Relaxed structures: P4/mcc NbTe4(110) on P42/mnm RuO2(100)

2 cells of NbTe4(110) on 9 of RuO2(100), with [1-10] along [001]; the film is strained by +0.7% and −2.8% in the plane and +0.3% along its normal. The learned potential PET-MAD placed the film on the substrate, for up to three pairs of terminations. DFT then relaxed up to 6 Å on each side of the interface, with the rest of the substrate held and the rest of the film rigid, and the same atoms of each slab alone.

The interface (12 Nb, 108 O, 54 Ru and 48 Te atoms), relaxed in r2SCAN+rVV10:
222
Lattice="9.3307 0 0 0 13.4057 0 0 0 43.2" pbc="T T F"
O -0.001 1.589 7.531
O 3.109 1.589 7.531
O 6.22 1.589 7.531
O -0.001 6.058 7.531
O 3.109 6.058 7.531
O 6.22 6.058 7.531
O -0.001 10.526 7.531
O 3.109 10.526 7.531
O 6.22 10.526 7.531
Ru 1.554 2.157 8.459
Ru 4.665 2.157 8.459
Ru 7.775 2.157 8.459
Ru 1.554 6.625 8.459
Ru 4.665 6.625 8.459
Ru 7.775 6.625 8.459
Ru 1.554 11.094 8.459
Ru 4.665 11.094 8.459
Ru 7.775 11.094 8.459
O 0.001 3.132 9.304
O 3.112 3.132 9.304
O 6.222 3.132 9.304
O 0.001 7.601 9.304
O 3.112 7.601 9.304
O 6.222 7.601 9.304
O 0.001 12.069 9.304
O 3.112 12.069 9.304
O 6.222 12.069 9.304
O 1.555 0.871 9.831
O 4.666 0.871 9.831
O 7.776 0.871 9.831
O 1.555 5.34 9.831
O 4.666 5.34 9.831
O 7.776 5.34 9.831
O 1.555 9.808 9.831
O 4.666 9.808 9.831
O 7.776 9.808 9.831
Ru 0 0.006 10.7
Ru 3.11 0.006 10.7
Ru 6.221 0.006 10.7
Ru 0 4.475 10.7
Ru 3.11 4.475 10.7
Ru 6.221 4.475 10.7
Ru 0 8.943 10.7
Ru 3.11 8.943 10.7
Ru 6.221 8.943 10.7
O 1.556 3.604 11.569
O 4.666 3.604 11.569
O 7.776 3.604 11.569
O 1.556 8.073 11.569
O 4.666 8.073 11.569
O 7.776 8.073 11.569
O 1.556 12.541 11.569
O 4.666 12.541 11.569
O 7.776 12.541 11.569
O 0.001 1.369 12.079
O 3.111 1.369 12.079
O 6.221 1.369 12.079
O 0.001 5.838 12.079
O 3.111 5.838 12.079
O 6.221 5.838 12.079
O 0.001 10.306 12.079
O 3.111 10.306 12.079
O 6.221 10.306 12.079
Ru 1.555 2.234 12.943
Ru 4.665 2.234 12.943
Ru 7.776 2.234 12.943
Ru 1.555 6.703 12.943
Ru 4.665 6.703 12.943
Ru 7.776 6.703 12.943
Ru 1.555 11.171 12.943
Ru 4.665 11.171 12.943
Ru 7.776 11.171 12.943
O 0 3.104 13.812
O 3.11 3.104 13.812
O 6.221 3.104 13.812
O 0 7.572 13.812
O 3.11 7.572 13.812
O 6.221 7.572 13.812
O 0 12.041 13.812
O 3.11 12.041 13.812
O 6.221 12.041 13.812
O 1.555 0.869 14.308
O 4.665 0.869 14.308
O 7.776 0.869 14.308
O 1.555 5.338 14.308
O 4.665 5.338 14.308
O 7.776 5.338 14.308
O 1.555 9.806 14.308
O 4.665 9.806 14.308
O 7.776 9.806 14.308
Ru 0 4.476 15.171
Ru 3.108 4.47 15.169
Ru 6.219 4.474 15.168
Ru 0.004 8.936 15.172
Ru 3.11 8.93 15.177
Ru 6.218 8.935 15.171
Ru 0.003 13.391 15.172
Ru 3.109 13.394 15.173
Ru 6.221 13.392 15.167
O 1.56 3.599 16.029
O 4.659 3.603 16.027
O 7.771 3.599 16.012
O 1.559 8.063 16.045
O 4.659 8.059 16.046
O 7.774 8.074 16.027
O 1.556 12.523 16.05
O 4.666 12.532 16.049
O 7.78 12.521 16.043
O 0.017 1.359 16.524
O 3.111 1.358 16.538
O 6.216 1.363 16.518
O 3.096 5.832 16.547
O 6.211 5.84 16.551
O 9.314 5.84 16.554
O 0.019 10.287 16.569
O 3.111 10.298 16.562
O 6.216 10.293 16.551
Ru 1.569 2.242 17.402
Ru 4.662 2.244 17.392
Ru 7.784 2.241 17.353
Ru 1.546 6.716 17.431
Ru 4.648 6.708 17.434
Ru 7.758 6.75 17.406
Ru 4.663 11.186 17.426
Ru 7.776 11.16 17.416
Ru 1.576 11.178 17.453
O 6.227 3.103 18.22
O 9.323 3.108 18.202
O 3.117 3.114 18.253
O 3.096 7.575 18.278
O 6.2 7.587 18.262
O 9.322 7.598 18.275
O 0.006 12.029 18.279
O 6.231 12.034 18.281
O 3.123 12.07 18.31
O 7.791 0.912 18.749
O 1.566 0.923 18.823
O 4.698 0.91 18.772
O 1.524 5.364 18.808
O 4.64 5.355 18.811
O 7.738 5.431 18.826
O 4.671 9.832 18.795
O 7.77 9.833 18.825
O 1.561 9.857 18.877
Ru 6.222 4.368 19.583
Ru 9.243 4.364 19.566
Ru 6.283 13.368 19.608
Ru 9.32 13.355 19.585
Ru 3.168 0.039 19.677
Ru 3.079 4.438 19.666
Ru 3.15 8.883 19.702
Ru 6.17 8.853 19.676
Ru 9.319 8.897 19.651
O 1.412 3.721 20.495
O 4.702 3.701 20.492
O 7.747 3.805 20.614
O 4.667 7.869 20.635
O 1.543 8.26 20.572
O 7.765 8.29 20.551
O 1.586 12.611 20.577
O 4.759 12.806 20.555
O 7.793 12.836 20.623
Te 4.465 9.738 21.924
Te 3.243 1.691 22.014
Te 2.69 5.554 22.131
Te 1.228 11.784 22.456
Te 0.741 2.022 23.032
Te 5.022 5.263 23.427
Te 0.978 8.471 23.471
Te 4.895 12.085 23.516
Nb 2.838 3.54 24.314
Nb 2.594 0.203 24.35
Nb 2.83 10.392 24.468
Nb 2.885 6.851 24.618
Te 4.92 1.825 25.18
Te 0.643 5.206 25.203
Te 4.981 8.608 25.223
Te 0.433 11.906 25.222
Te 1.875 1.879 26.525
Te 3.549 5.101 26.711
Te 1.952 8.651 26.656
Te 3.508 12.023 26.661
Te 8.293 1.874 26.828
Te 6.48 5.205 26.871
Te 8.316 8.574 26.858
Te 6.465 11.931 26.886
Te 5.21 1.87 28.174
Te 0.257 5.213 28.171
Te 5.21 8.573 28.174
Te 0.257 11.916 28.171
Nb 7.397 0.189 29.025
Nb 7.398 3.543 29.026
Nb 7.397 6.892 29.025
Nb 7.398 10.246 29.026
Te 0.257 1.862 29.878
Te 5.209 5.219 29.88
Te 0.257 8.565 29.878
Te 5.209 11.921 29.88
Te 6.496 1.863 31.233
Te 8.295 5.214 31.235
Te 6.496 8.566 31.233
Te 8.295 11.917 31.235
Te 3.598 1.868 31.291
Te 1.866 5.222 31.292
Te 3.598 8.571 31.291
Te 1.866 11.925 31.292
Te 0.482 1.866 32.79
Te 4.985 5.22 32.794
Te 0.482 8.569 32.79
Te 4.985 11.923 32.794
Nb 2.732 0.196 33.483
Nb 2.731 3.551 33.481
Nb 2.732 6.899 33.483
Nb 2.731 10.254 33.481
Te 4.713 1.87 34.742
Te 0.749 5.222 34.74
Te 4.713 8.573 34.742
Te 0.749 11.925 34.74
Te 2.156 1.87 35.722
Te 3.301 5.22 35.728
Te 2.156 8.572 35.722
Te 3.301 11.923 35.728

The strained slab of P4/mcc NbTe4(110) alone (12 Nb and 48 Te atoms), relaxed in r2SCAN+rVV10:
60
Lattice="9.3307 0 0 0 13.4057 0 0 0 26.88" pbc="T T F"
Te 3.246 1.854 6.726
Te 2.175 5.205 6.733
Te 3.249 8.556 6.732
Te 2.177 11.908 6.73
Te 0.713 1.853 7.703
Te 4.71 5.204 7.705
Te 0.716 8.558 7.705
Te 4.711 11.91 7.704
Nb 2.712 0.179 8.96
Nb 2.712 3.522 8.961
Nb 2.712 6.88 8.963
Nb 2.713 10.234 8.962
Te 4.957 1.854 9.67
Te 0.469 5.205 9.669
Te 4.956 8.558 9.67
Te 0.468 11.91 9.669
Te 1.859 1.853 11.158
Te 3.566 5.204 11.159
Te 1.859 8.558 11.158
Te 3.566 11.91 11.159
Te 8.294 1.851 11.258
Te 6.461 5.204 11.257
Te 8.294 8.554 11.258
Te 6.461 11.907 11.257
Te 5.19 1.855 12.578
Te 0.237 5.198 12.575
Te 5.19 8.558 12.578
Te 0.237 11.901 12.575
Nb 7.377 0.174 13.429
Nb 7.378 3.528 13.43
Nb 7.377 6.877 13.429
Nb 7.378 10.231 13.43
Te 0.237 1.847 14.282
Te 5.189 5.204 14.284
Te 0.237 8.55 14.282
Te 5.189 11.906 14.284
Te 6.476 1.848 15.637
Te 8.275 5.199 15.639
Te 6.476 8.551 15.637
Te 8.275 11.902 15.639
Te 3.578 1.853 15.695
Te 1.847 5.207 15.696
Te 3.578 8.556 15.695
Te 1.847 11.91 15.696
Te 0.462 1.851 17.194
Te 4.965 5.205 17.198
Te 0.462 8.554 17.194
Te 4.965 11.908 17.198
Nb 2.712 0.181 17.887
Nb 2.712 3.536 17.885
Nb 2.712 6.884 17.887
Nb 2.712 10.239 17.885
Te 4.694 1.855 19.146
Te 0.73 5.207 19.144
Te 4.694 8.558 19.146
Te 0.73 11.909 19.144
Te 2.136 1.855 20.126
Te 3.282 5.205 20.132
Te 2.136 8.557 20.126
Te 3.282 11.908 20.132
